Relaxed surfaces of BaS4Se3 (P3)

Miller indices refer to the conventional cell with roughly a = 13.2 Å, c = 4.4 Å. A slab's termination, or an adsorbate's site, needn't be the most stable one. Unless it was free, the lattice is the bulk crystal's, which may come from another functional.

A (10-10) slab (3 Ba, 12 S and 9 Se atoms), relaxed in r2SCAN+rVV10 with the first 9 atoms held:
24
Lattice="4.4051 0 0 0 13.1983 0 0 0 25.8278" pbc="T T F"
Ba 0.008 3.847 11.576
S 2.234 1.658 11.822
Se 2.737 10.627 12.193
S 2.244 8.462 12.409
S 2.244 5.366 13.499
Se 0.744 12.831 13.76
Se 4.07 1.605 14.535
Ba 0.008 7.556 14.686
Se 4.07 11.24 15.148
S 2.23 9.11 7.898
Se 2.748 4.739 8.47
S 1.677 2.796 8.721
S 2.696 10.955 8.661
S 2.817 1.493 9.858
Ba 0.008 8.437 9.974
S 2.269 5.955 10.271
S 1.595 11.335 10.367
Se 2.811 4.497 15.473
S 2.216 8.877 16.423
Se 0.726 1.953 16.621
S 1.678 5.636 17.05
Se 0.696 11.553 17.259
S 2.777 7.293 17.604
Se 4.045 0.331 17.927

A (11-20) slab (6 Ba, 24 S and 18 Se atoms), relaxed in r2SCAN+rVV10 with the first 28 atoms held:
48
Lattice="4.4051 0 0 0 22.8601 0 0 0 32.3072" pbc="T T F"
Se 4.07 17.297 12.322
Se 0.744 13.129 13.043
S 2.244 21.073 13.305
S 1.577 4.956 13.643
S 2.244 1.439 13.909
Se 0.744 16.613 14.32
S 1.577 9.79 14.499
Se 4.07 14.518 14.634
Se 2.737 19.306 14.574
Se 2.737 3.421 14.804
S 2.724 8.097 14.782
Se 2.737 11.563 15.247
Ba 0.008 22.376 15.427
S 1.577 19.545 16.484
S 2.234 7.27 16.598
S 2.234 15.828 17.01
Se 0.744 4.548 17.263
S 2.244 11.778 17.412
Ba 0.008 9.289 17.479
S 2.234 22.622 17.617
Se 4.07 2.475 17.67
S 2.724 20.635 17.808
Ba 0.008 14.055 18.318
S 2.724 16.987 18.635
Se 4.07 5.867 18.921
Se 0.744 1.699 19.642
S 2.244 9.643 19.904
S 1.577 16.386 20.242
S 1.627 21.269 7.897
S 2.755 19.563 8.223
Se 2.717 0.214 8.643
S 2.206 18.748 10.027
S 2.21 4.323 10.373
Se 0.718 15.953 10.677
S 2.25 0.386 10.812
Ba 4.396 20.766 10.875
Se 4.085 13.9 11.082
Ba 4.399 2.673 11.797
S 2.671 5.517 11.975
S 2.271 12.897 20.481
Se 0.739 5.141 20.898
Se 4.092 3.065 21.22
Se 2.8 7.955 21.249
Se 2.676 14.858 21.453
Ba 0.027 10.94 21.99
S 1.686 8.288 23.194
S 2.247 11.497 24.105
S 2.765 9.544 24.433

A (01-11) slab (9 Ba, 36 S and 27 Se atoms), relaxed in r2SCAN+rVV10 with the first 26 atoms held:
72
Lattice="13.1983 0 0 -6.5991 12.2495 0 0 0 28.0199" pbc="T T F"
S -1.233 3.734 11.899
Se 6.953 8.523 12.01
S 1.863 2.716 12.291
S 4.775 0.621 12.384
S 8.257 2.165 12.492
Se 4.027 2.692 12.829
Se 4.64 5.929 13.01
S 2.791 11.307 12.987
S 12.569 0.723 13.059
Se 8.204 5.357 13.23
Se 4.955 8.273 13.263
Ba 0.957 5.621 13.496
Se 8.611 7.679 13.492
S 8.066 0.488 13.665
S -3.922 10.755 13.903
S -0.967 8.36 14.123
S -2.106 11.704 14.063
Se 4.7 11.501 14.155
Se 6.232 5.021 14.516
Ba 10.446 2.719 14.614
S 2.265 8.076 14.935
S 0.64 9.334 14.977
Ba 1.795 1.173 15.21
Se -2.129 7.345 15.757
S -1.233 5.318 16.009
Se 6.953 10.107 16.121
Se 7.03 6.968 7.849
S 8.065 0.551 8.345
S 1.926 1.327 8.329
S -1.988 11.192 8.408
Se 4.701 4.382 8.796
Se 4.065 1.053 8.864
Se 8.218 3.704 9.037
S 2.84 9.788 8.961
S 5.937 11.641 9.024
Se 5.055 6.734 9.066
Se 8.657 6.06 9.291
Ba 1.245 4.009 9.503
S 1.429 11.185 9.571
S -0.878 6.704 9.943
S -3.907 8.954 10.006
S -2.18 10.031 10.122
Se 4.739 10.146 10.108
Ba 10.265 1.045 10.349
Se 6.256 3.454 10.325
S 0.697 7.72 10.8
S 2.355 6.497 10.885
Ba -4.809 11.754 10.886
Se -2.088 5.77 11.585
S 1.938 4.378 16.421
S 4.748 2.123 16.559
S 8.293 3.704 16.781
Se 4.097 4.259 16.971
Se 4.601 7.537 17.181
S -0.577 2.365 17.251
S 9.505 0.637 17.382
Se 8.174 6.965 17.407
Se 4.98 9.86 17.426
Ba 0.847 7.385 17.594
Se -4.6 9.301 17.634
S 8.248 2.122 18.092
S 2.539 0.165 18.198
S 4.418 1.014 18.277
Se 11.475 0.85 18.411
Ba 10.606 4.403 18.671
Se 6.221 6.683 18.696
Ba 1.92 2.962 19.104
S 0.913 10.06 19.116
S -1.873 8.132 19.376
S -1.004 9.922 19.716
S 0.171 5.252 19.988
Se -1.345 6.478 21.017

A (10-11) slab (9 Ba, 36 S and 27 Se atoms), relaxed in r2SCAN+rVV10 with the first 27 atoms held:
72
Lattice="13.1983 0 0 6.5991 12.2495 0 0 0 28.1216" pbc="T T F"
S 1.233 1.048 12.01
Se 9.171 2.444 12.001
Se 14.843 9.265 11.957
Ba 11.403 5.169 12.747
S 7.566 9.777 12.653
S 17.533 10.533 13.065
Se 8.728 11.625 13.183
Ba 2.752 3.623 13.343
S 3.808 6.829 13.789
S 5.96 9.628 13.94
Se 4.994 0.739 14.087
S 10.521 7.854 14.097
Se 8.558 0.167 14.307
S 8.423 5.266 14.391
Ba 12.242 0.721 14.461
Se 6.966 1.851 14.815
Se 15.097 7.469 14.785
S 8.705 7.258 14.853
S 13.828 5.643 14.961
S 5.133 6.224 15.252
Se 12.844 9.823 15.307
S 4.941 4.194 15.508
S 11.335 3.65 15.729
Se 11.187 11.442 15.839
S 14.431 2.633 16.121
Se 9.171 4.029 16.111
Se 14.843 10.849 16.068
S 17.702 10.075 7.558
Se 7.904 11.476 8.011
S 13.225 1.049 8.065
S 17.625 8.265 8.326
Ba 11.65 3.359 8.863
S 3.73 4.843 9.119
Ba 2.779 1.627 9.409
Se 14.976 5.709 9.775
S 10.746 6.127 9.798
Se 11.617 11.227 9.822
S 8.528 3.582 10.146
Se 15.166 10.712 10.101
S 5.039 8.141 10.203
Ba 18.818 11.3 10.299
S 8.855 5.599 10.427
Se 6.964 0.156 10.521
S 13.95 4.02 10.812
S 4.961 4.639 10.782
Se 12.881 8.162 11.22
S 4.985 2.667 11.374
Se 11.16 9.753 11.637
S 11.333 2.021 11.655
S 7.552 11.363 16.775
Ba 11.458 6.918 17.013
S 17.504 12.123 17.172
Se 2.127 0.95 17.292
Ba 16.07 5.362 17.507
S 17.039 8.412 17.744
S 19.145 11.26 18.071
Se 4.968 2.466 18.227
S 10.563 9.629 18.312
Ba 12.124 2.315 18.447
Se 8.514 1.885 18.461
S 8.528 6.935 18.487
Se 15.058 8.928 18.705
Se 6.95 3.687 18.907
S 13.918 7.079 18.966
S 8.832 8.894 19.073
S 5.15 7.893 19.261
S 11.373 5.031 19.571
Se 12.806 11.561 19.607
S 5.006 5.93 19.698
Se 4.639 0.999 20.042
Se 9.278 5.488 20.039
Se 8.195 0.404 20.253

A (10-11) slab (9 Ba, 36 S and 27 Se atoms), relaxed in r2SCAN+rVV10 with the first 27 atoms held:
72
Lattice="13.1983 0 0 6.5991 12.2495 0 0 0 28.1216" pbc="T T F"
S 1.233 1.048 12.01
Se 9.171 2.444 12.001
Se 14.843 9.265 11.957
Ba 11.403 5.169 12.747
S 7.566 9.777 12.653
S 17.533 10.533 13.065
Se 8.728 11.625 13.183
Ba 2.752 3.623 13.343
S 3.808 6.829 13.789
S 5.96 9.628 13.94
Se 4.994 0.739 14.087
S 10.521 7.854 14.097
Se 8.558 0.167 14.307
S 8.423 5.266 14.391
Ba 12.242 0.721 14.461
Se 6.966 1.851 14.815
Se 15.097 7.469 14.785
S 8.705 7.258 14.853
S 13.828 5.643 14.961
S 5.133 6.224 15.252
Se 12.844 9.823 15.307
S 4.941 4.194 15.508
S 11.335 3.65 15.729
Se 11.187 11.442 15.839
S 14.431 2.633 16.121
Se 9.171 4.029 16.111
Se 14.843 10.849 16.068
S 17.6 10.055 7.604
Se 7.911 11.48 8.017
S 13.227 1.051 8.07
S 17.593 8.242 8.376
Ba 11.649 3.355 8.862
S 3.745 4.85 9.144
Ba 2.778 1.631 9.408
Se 14.998 5.721 9.805
S 10.742 6.123 9.801
Se 11.612 11.233 9.828
S 8.527 3.577 10.145
Se 15.158 10.722 10.107
S 5.163 8.116 10.197
Ba 18.817 11.29 10.29
S 8.849 5.595 10.423
Se 6.955 0.164 10.534
S 13.951 4.026 10.814
S 4.977 4.632 10.803
Se 12.879 8.163 11.22
S 4.986 2.658 11.385
Se 11.159 9.755 11.637
S 11.334 2.022 11.658
S 7.557 11.362 16.776
Ba 11.454 6.908 17.004
S 17.507 12.117 17.176
Se 2.127 0.952 17.295
Ba 16.064 5.361 17.501
S 17.04 8.405 17.772
S 19.15 11.255 18.073
Se 4.969 2.462 18.223
S 10.582 9.621 18.321
Ba 12.122 2.313 18.446
Se 8.514 1.89 18.461
S 8.524 6.948 18.491
Se 15.046 8.922 18.706
Se 6.945 3.693 18.904
S 13.908 7.074 18.968
S 8.851 8.899 19.09
S 5.125 7.873 19.306
S 11.356 5.027 19.573
Se 12.816 11.563 19.617
S 4.988 5.903 19.713
Se 4.643 0.998 20.04
Se 9.263 5.488 20.037
Se 8.201 0.417 20.259

A (2-1-11) slab (9 Ba, 36 S and 27 Se atoms), relaxed in r2SCAN+rVV10 with the first 27 atoms held:
72
Lattice="13.914 0 0 -4.865 13.0358 0 0 0 26.4863" pbc="T T F"
S 11.278 4.894 11.197
S -2.005 6.858 11.259
S 3.275 1.583 11.564
S 6.901 7.065 11.672
Se 5.936 12.891 11.842
S 0.338 3.011 11.899
Ba 5.402 4.027 12.021
Se 7.421 0.935 12.537
Se 9.633 1.807 12.514
Ba 1.089 6.172 12.487
Se -0.585 12.969 12.678
Se 12.355 3.754 12.806
S 8.52 6.43 12.783
S -2.054 11.272 12.774
Se 5.457 8.094 13.052
S 8.184 4.493 13.383
S 0.957 9.092 13.612
S 4.097 6.513 13.844
Se 3.742 10.806 13.82
Se 5.98 11.594 13.834
S 9.003 12.552 13.949
Ba 1.884 1.865 14.546
S -3.215 11.512 14.463
Se 2.511 12.708 14.544
S -1.241 6.903 14.861
S -0.61 8.867 14.923
S 4.669 3.592 15.228
S 5.55 4.864 7.896
S -2.839 12.737 8.013
Se 4.652 10.819 8.147
S 12.97 1.173 8.152
Ba 4.19 1.74 8.608
Se 1.268 11.86 8.788
Se 3.504 12.742 8.793
Ba -0.517 4.027 9.035
S 7.166 4.347 9.088
Se 4.023 5.924 9.147
S -3.447 9.385 9.148
Se -1.973 11.058 9.163
Se 11.199 1.738 9.31
S 6.932 2.434 9.789
S -0.45 7.054 9.926
S 2.7 4.356 10.027
Se 2.404 8.73 10.148
Se 4.689 9.523 10.115
S 7.489 10.53 10.148
Ba -4.576 12.858 10.71
S 9.194 9.604 10.771
Se 1.178 10.637 10.823
Se 12.138 1.882 15.516
S 1.716 5.053 15.557
Ba 6.903 6.27 15.634
Se 8.759 3.023 16.226
Se 10.994 3.847 16.19
Ba 2.579 8.299 16.176
Se 5.619 1.945 16.401
Se -0.223 5.694 16.444
S 6.33 9.461 16.488
S 4.073 0.308 16.589
S 9.312 7.839 16.649
S 8.331 9.597 16.813
S 2.293 11.249 17.351
Se 12.185 0.611 17.504
Se 5.094 12.873 17.545
S 1.281 1.834 17.696
S 4.729 6.633 17.944
Ba 3.401 3.968 17.986
Se 8.799 1.758 18.229
S 2.921 0.722 18.255
Se 5.133 8.757 18.372
S 0.899 10.608 18.607
S 0.804 8.639 18.785

A (2-1-11) slab (9 Ba, 36 S and 27 Se atoms), relaxed in r2SCAN+rVV10 with the first 27 atoms held:
72
Lattice="13.914 0 0 -4.865 13.0358 0 0 0 26.4863" pbc="T T F"
S 11.278 4.894 11.197
S -2.005 6.858 11.259
S 3.275 1.583 11.564
S 6.901 7.065 11.672
Se 5.936 12.891 11.842
S 0.338 3.011 11.899
Ba 5.402 4.027 12.021
Se 7.421 0.935 12.537
Se 9.633 1.807 12.514
Ba 1.089 6.172 12.487
Se -0.585 12.969 12.678
Se 12.355 3.754 12.806
S 8.52 6.43 12.783
S -2.054 11.272 12.774
Se 5.457 8.094 13.052
S 8.184 4.493 13.383
S 0.957 9.092 13.612
S 4.097 6.513 13.844
Se 3.742 10.806 13.82
Se 5.98 11.594 13.834
S 9.003 12.552 13.949
Ba 1.884 1.865 14.546
S -3.215 11.512 14.463
Se 2.511 12.708 14.544
S -1.241 6.903 14.861
S -0.61 8.867 14.923
S 4.669 3.592 15.228
S 5.581 4.864 7.926
S -2.809 12.678 8.016
S 13.088 1.225 8.064
Se 4.649 10.801 8.134
Ba 4.169 1.735 8.607
Se 1.278 11.859 8.791
Se 3.513 12.731 8.777
Ba -0.492 4.063 9.025
S 7.183 4.315 9.122
Se 4.053 5.929 9.172
S -3.452 9.355 9.167
Se -1.959 11.007 9.179
Se 11.328 1.721 9.279
S 6.912 2.397 9.795
S -0.449 7.076 9.933
S 2.711 4.366 10.032
Se 4.696 9.52 10.112
S 7.485 10.537 10.123
Se 2.409 8.728 10.158
Ba -4.605 12.887 10.683
S 9.181 9.619 10.778
Se 1.191 10.642 10.83
Se 12.142 1.87 15.527
S 1.715 5.055 15.558
Ba 6.919 6.268 15.621
Se 8.758 2.988 16.222
Se 10.987 3.82 16.222
Ba 2.552 8.267 16.184
Se 5.607 1.947 16.414
Se -0.204 5.735 16.462
S 6.417 9.465 16.513
S 4.053 0.319 16.607
S 9.351 7.78 16.725
S 8.401 9.543 16.961
S 2.153 11.183 17.416
Se 12.163 0.568 17.495
Se 5.076 12.809 17.488
S 1.263 1.857 17.695
S 4.791 6.622 17.918
Ba 3.396 3.982 17.991
Se 8.769 1.68 18.196
S 2.901 0.748 18.267
Se 5.082 8.773 18.304
S 1.516 10.412 19.133
S 1.89 8.471 19.305

A (02-21) slab (9 Ba, 36 S and 27 Se atoms), relaxed in r2SCAN+rVV10 with the first 27 atoms held:
72
Lattice="13.1983 0 0 -6.5991 14.4315 0 0 0 25.8787" pbc="T T F"
Se 4.955 7.249 11.001
Se 4.64 4.93 11.425
Se 8.611 6.745 11.389
Ba -4.804 12.74 11.4
S 1.863 1.646 11.652
Se 8.204 4.445 11.8
S -0.967 7.577 11.8
S 8.257 1.175 12.001
Ba 0.957 4.773 11.979
Se 4.027 1.776 12.174
S 0.64 8.754 12.341
S -1.824 14.095 12.337
S 2.265 7.537 12.66
S 5.969 14.386 12.955
Se 6.232 4.489 13.128
Se 6.953 9.821 13.218
S 2.791 12.768 13.36
S 1.467 14.333 13.603
Se -2.129 7.07 13.655
Ba 10.446 2.311 13.878
S -2.106 13.455 14.279
S -3.922 12.5 14.396
Se 4.7 13.287 14.425
S -1.233 5.199 14.475
Se 4.955 9.938 14.49
Ba 1.795 0.998 14.889
Se 8.611 9.435 14.878
Se 4.136 1.497 7.319
Se 8.666 4.081 7.415
Se 7.64 2.08 7.704
S -1.088 4.141 7.767
S -4.721 13.203 8.185
Se -2.478 13.332 8.203
Ba 8.111 10.067 8.301
S 1.374 13.232 8.532
Ba 1.108 1.87 8.634
S -2.02 10.964 8.584
S 0.125 5.486 8.734
Se 5.569 2.579 8.752
S 2.033 4.759 9.03
Se 10.625 3.162 9.252
S 5.954 11.889 9.492
Se 6.94 7.06 9.721
S 2.677 10.328 9.676
S 1.347 11.892 10.045
Ba 3.74 14.046 10.389
S -2.158 10.69 10.615
Se 4.562 10.713 10.802
S -1.101 2.417 10.87
S -3.953 9.766 11.05
Se 4.62 7.626 14.931
S 1.883 4.348 15.012
Se 8.166 7.141 15.321
Se 4.057 4.414 15.405
S -0.929 10.108 15.404
S 8.235 3.925 15.482
Ba 1.024 7.488 15.529
S 4.711 2.319 15.772
S 0.619 11.317 16.072
S 2.306 10.238 16.306
S -0.737 2.709 16.42
Se 6.209 7.246 16.626
S 9.288 1.14 17.002
Se 6.981 13.361 17.091
S 8.034 2.781 17.179
Ba 10.515 5.029 17.231
Se -2.065 9.333 17.177
S 4.562 1.964 17.815
Se -4.09 13.632 17.814
Se 11.239 1.69 17.941
S -1.017 7.541 17.924
S 2.637 1.47 18.233

A (02-21) slab (9 Ba, 36 S and 27 Se atoms), relaxed in r2SCAN+rVV10 with the first 27 atoms held:
72
Lattice="13.1983 0 0 -6.5991 14.4315 0 0 0 25.8787" pbc="T T F"
Se 4.955 7.249 11.001
Se 4.64 4.93 11.425
Se 8.611 6.745 11.389
Ba -4.804 12.74 11.4
S 1.863 1.646 11.652
Se 8.204 4.445 11.8
S -0.967 7.577 11.8
S 8.257 1.175 12.001
Ba 0.957 4.773 11.979
Se 4.027 1.776 12.174
S 0.64 8.754 12.341
S -1.824 14.095 12.337
S 2.265 7.537 12.66
S 5.969 14.386 12.955
Se 6.232 4.489 13.128
Se 6.953 9.821 13.218
S 2.791 12.768 13.36
S 1.467 14.333 13.603
Se -2.129 7.07 13.655
Ba 10.446 2.311 13.878
S -2.106 13.455 14.279
S -3.922 12.5 14.396
Se 4.7 13.287 14.425
S -1.233 5.199 14.475
Se 4.955 9.938 14.49
Ba 1.795 0.998 14.889
Se 8.611 9.435 14.878
Se 4.176 1.497 7.441
Se 8.696 4.03 7.399
Se 7.704 2.007 7.697
S -1.078 4.167 7.775
S -4.702 13.214 8.187
Se -2.462 13.349 8.228
Ba 8.118 10.072 8.299
S 1.387 13.185 8.522
Ba 1.097 1.879 8.642
S -2.02 10.931 8.589
S 0.142 5.497 8.751
Se 5.695 2.451 8.882
S 2.046 4.757 9.035
Se 10.627 3.159 9.238
S 5.958 11.9 9.483
Se 6.94 7.06 9.721
S 2.701 10.295 9.679
S 1.363 11.852 10.042
Ba 3.733 14.051 10.374
S -2.17 10.682 10.62
Se 4.58 10.713 10.799
S -1.094 2.425 10.878
S -3.966 9.761 11.055
Se 4.619 7.626 14.932
S 1.879 4.348 15.019
Se 8.164 7.141 15.322
Se 4.053 4.413 15.409
S -0.938 10.111 15.416
S 8.235 3.923 15.49
Ba 1.019 7.49 15.522
S 4.709 2.321 15.781
S 0.61 11.32 16.084
S 2.295 10.244 16.322
S -0.735 2.704 16.42
Se 6.209 7.25 16.628
S 9.292 1.134 17.004
Se 6.983 13.351 17.091
S 8.039 2.776 17.185
Ba 10.519 5.026 17.232
Se -2.065 9.328 17.193
S 4.552 1.968 17.825
Se -4.097 13.63 17.833
Se 11.245 1.68 17.941
S -1.011 7.537 17.929
S 2.625 1.47 18.233

A (11-21) slab (9 Ba, 36 S and 27 Se atoms), relaxed in r2SCAN+rVV10 with the first 26 atoms held:
72
Lattice="13.914 0 0 -4.865 13.0358 0 0 0 26.6361" pbc="T T F"
Ba 3.955 4.849 11.408
Se 10.895 1.066 11.564
S 1.135 11.381 11.887
S 2.01 2.478 12.044
S 5.283 1.797 12.127
S 6.147 9.465 12.167
S 3.396 0.99 12.346
S 3.013 12.054 12.381
Se 8.981 1.983 12.636
S 10.24 7.455 12.61
Se 9.709 4.231 12.848
S 9.373 10.626 13.229
Se 12.449 0.869 13.345
Se -0.825 3.151 13.542
Ba 3.16 9.156 13.468
S -0.164 8.454 13.705
Se 7.194 10.597 13.779
Ba 7.473 7.011 13.933
Se 0.178 6.257 14.024
S 10.266 8.944 14.027
S 2.388 5.963 14.112
Se 6.018 2.436 14.152
S 5.324 4.535 14.447
Se 11.237 4.119 14.666
Ba 2.56 2.839 15.072
Se 4.635 12.093 15.228
Se 12.163 3.142 7.774
S 9.742 0.793 8.017
S 7.823 0.232 8.204
S 7.392 10.829 8.32
S 3.304 4.604 8.437
S 6.536 3.762 8.631
Se 10.066 3.018 8.728
S 4.592 3.076 8.793
S -1.681 9.064 8.8
Se -2.528 7.007 8.991
S -3.291 11.982 9.375
Se -0.161 2.793 9.467
Se 0.552 5.041 9.787
Ba 4.542 11.246 9.766
Se 8.433 12.031 9.827
S 1.267 10.462 10.048
Ba 8.668 8.763 10.19
S -2.342 10.378 10.287
Se 1.568 8.265 10.422
Se 7.297 4.39 10.641
S 3.755 8.02 10.605
Se -1.351 6.047 10.799
S 6.664 6.498 11.005
S -0.354 9.424 15.519
S 0.515 0.563 15.948
S 4.504 7.306 16.108
S -1.105 12.739 16.054
S 1.509 10.027 16.166
Se 2.666 12.915 16.285
S 8.724 5.386 16.386
Se 8.24 2.154 16.578
S -3.036 12.152 16.605
Ba 1.188 7.089 17.028
Se 6.086 11.911 17.097
S 7.737 8.498 17.186
Se 11.599 1.143 17.391
Ba 5.942 4.825 17.456
S 1.507 4.107 17.727
Se -0.736 4.526 17.732
Se 5.562 8.424 17.712
Se 4.795 0.384 17.882
S 8.643 6.774 17.899
S 3.923 2.39 18.241
Se 9.683 2.047 18.442
Ba 0.923 1.464 18.751
S -0.924 6.154 19.15

A (21-31) slab (12 Ba, 48 S and 36 Se atoms), relaxed in r2SCAN+rVV10 with the first 37 atoms held:
96
Lattice="13.914 0 0 3.4704 15.4846 0 0 0 28.0935" pbc="T T F"
S 9.617 11.347 11.979
Se 5.434 4.972 12.231
S 8.269 3.337 12.384
Se 5.043 9.25 12.531
Ba 6.63 12.478 12.692
S 5.089 15.204 12.683
S 7.253 9.238 12.838
Se 1.327 3.737 13.043
Ba 8.82 6.32 13.02
S 11.543 3.196 13.056
Se 12.277 5.319 13.104
S 13.736 12.939 13.073
S 17.125 14.52 13.16
S 3.306 12.476 13.433
Se 3.241 2.426 13.565
S 9.655 3.143 13.89
S 13.71 11.117 14.025
Se 14.574 7.482 14.069
S 7.978 0.061 14.309
Se 4.795 4.049 14.327
S 10.189 9.094 14.297
Se 5.799 0.572 14.513
Se 2.188 9.167 14.762
Ba 10.943 12.226 14.873
S 8.222 14.166 15.064
Se 4.04 7.791 15.315
S 6.875 6.156 15.469
Se 3.649 12.069 15.616
S 14.138 2.539 15.767
Ba 5.235 15.297 15.777
S 5.858 12.057 15.922
S 10.148 6.015 16.14
Se 13.846 6.556 16.128
Ba 7.425 9.139 16.104
S 8.871 0.273 16.157
S 12.26 1.854 16.245
Se 10.883 8.138 16.189
Se 3.318 2.247 8.015
S 12.751 3.784 8.129
S 14.249 10.061 8.241
S 10.493 0.448 8.284
Se 12.072 10.519 8.412
Se 11.909 15.388 8.527
Se 4.996 3.775 8.622
Ba 13.623 6.637 8.93
S 11.061 8.601 8.915
Se 6.837 2.107 9.038
S 6.717 12.207 9.555
Se 6.538 6.416 9.737
Ba 8.003 9.307 9.735
S 13.29 0.675 9.826
S 8.74 6.279 9.806
Ba 10.121 3.368 9.874
Se 2.688 1.156 9.993
Se 13.492 2.901 10.012
S 4.779 11.671 9.97
S 15.122 10.191 10.115
S 11.362 0.23 10.253
S 4.723 9.643 10.331
Se 8.015 15.208 10.401
Se 2.093 4.694 10.981
S 15.129 8.33 10.983
Se 6.179 1.261 11.161
S 12.827 12.745 11.23
S 11.562 6.31 11.253
Se 10.64 13.242 11.394
Se 3.61 6.375 11.679
Ba 12.31 9.443 11.825
Se 1.878 5.226 16.564
S 15.835 15.299 16.582
S 8.258 6.014 16.979
S 12.252 13.956 17.141
S 6.627 2.929 17.266
Se 13.278 10.274 17.29
Se 3.374 6.849 17.377
S 8.674 12.103 17.549
Se 4.455 3.411 17.663
Ba 9.561 15.337 17.826
Se 14.798 11.956 18.002
S 3.37 1.512 18.06
Se 2.799 10.722 18.429
S 5.493 9.006 18.554
Se 16.26 14.957 18.753
Ba 14.389 2.663 18.89
S 7.675 3.055 19.041
S 4.554 14.965 18.956
S 13.048 5.731 19.053
Ba 5.747 11.983 19.056
Se 12.523 9.34 19.336
S 8.756 9.053 19.395
Se 9.41 11.18 19.433
Se 14.004 7.622 19.846
S 7.594 1.343 20.083
S 6.819 8.962 20.128
S 12.179 4.579 20.536
S 13.598 3.694 21.657

A (21-31) slab (12 Ba, 48 S and 36 Se atoms), relaxed in r2SCAN+rVV10 with the first 37 atoms held:
96
Lattice="13.914 0 0 3.4704 15.4846 0 0 0 28.0935" pbc="T T F"
S 9.617 11.347 11.979
Se 5.434 4.972 12.231
S 8.269 3.337 12.384
Se 5.043 9.25 12.531
Ba 6.63 12.478 12.692
S 5.089 15.204 12.683
S 7.253 9.238 12.838
Se 1.327 3.737 13.043
Ba 8.82 6.32 13.02
S 11.543 3.196 13.056
Se 12.277 5.319 13.104
S 13.736 12.939 13.073
S 17.125 14.52 13.16
S 3.306 12.476 13.433
Se 3.241 2.426 13.565
S 9.655 3.143 13.89
S 13.71 11.117 14.025
Se 14.574 7.482 14.069
S 7.978 0.061 14.309
Se 4.795 4.049 14.327
S 10.189 9.094 14.297
Se 5.799 0.572 14.513
Se 2.188 9.167 14.762
Ba 10.943 12.226 14.873
S 8.222 14.166 15.064
Se 4.04 7.791 15.315
S 6.875 6.156 15.469
Se 3.649 12.069 15.616
S 14.138 2.539 15.767
Ba 5.235 15.297 15.777
S 5.858 12.057 15.922
S 10.148 6.015 16.14
Se 13.846 6.556 16.128
Ba 7.425 9.139 16.104
S 8.871 0.273 16.157
S 12.26 1.854 16.245
Se 10.883 8.138 16.189
Se 3.329 2.166 7.927
S 12.683 3.707 8.157
S 14.275 9.942 8.199
Se 12.11 10.452 8.386
Se 4.831 3.862 8.649
S 13.766 15.321 8.699
S 11.073 8.557 8.916
Ba 13.608 6.527 8.97
Se 6.68 2.414 9.106
S 13.493 0.402 9.302
S 6.732 12.219 9.561
Se 6.553 6.439 9.715
S 8.735 6.249 9.82
Ba 8.051 9.332 9.762
Se 2.707 1.082 9.895
Se 13.455 2.59 9.901
Ba 10.097 3.208 9.883
S 4.793 11.686 9.976
Se 8.615 0.334 10.052
S 15.165 10.106 10.056
S 15.332 14.991 10.061
S 4.738 9.656 10.333
Se 8.076 15.223 10.39
Se 2.071 4.65 10.977
S 15.125 8.275 10.987
Se 6.053 1.431 11.184
S 12.899 12.621 11.202
Se 10.735 13.186 11.218
S 11.538 6.314 11.272
Se 3.588 6.351 11.657
Ba 12.308 9.433 11.818
Se 1.876 5.227 16.57
S 15.837 15.301 16.586
S 8.258 6.012 16.978
S 12.251 13.958 17.148
S 6.634 2.924 17.256
Se 13.265 10.284 17.291
Se 3.378 6.849 17.379
Se 4.467 3.418 17.647
S 8.67 12.106 17.559
Ba 9.559 15.332 17.816
Se 14.8 11.962 17.989
S 3.375 1.526 18.055
Se 2.785 10.718 18.437
S 5.487 9.008 18.557
Se 16.27 14.965 18.758
Ba 14.396 2.679 18.88
S 7.668 3.057 19.04
S 4.564 14.977 18.959
S 13.015 5.751 19.061
Ba 5.749 11.986 19.052
Se 12.537 9.355 19.347
S 8.749 9.057 19.405
Se 9.402 11.184 19.444
Se 14.017 7.626 19.825
S 7.551 1.362 20.101
S 6.81 8.968 20.134
S 12.235 4.601 20.596
S 13.722 3.765 21.664
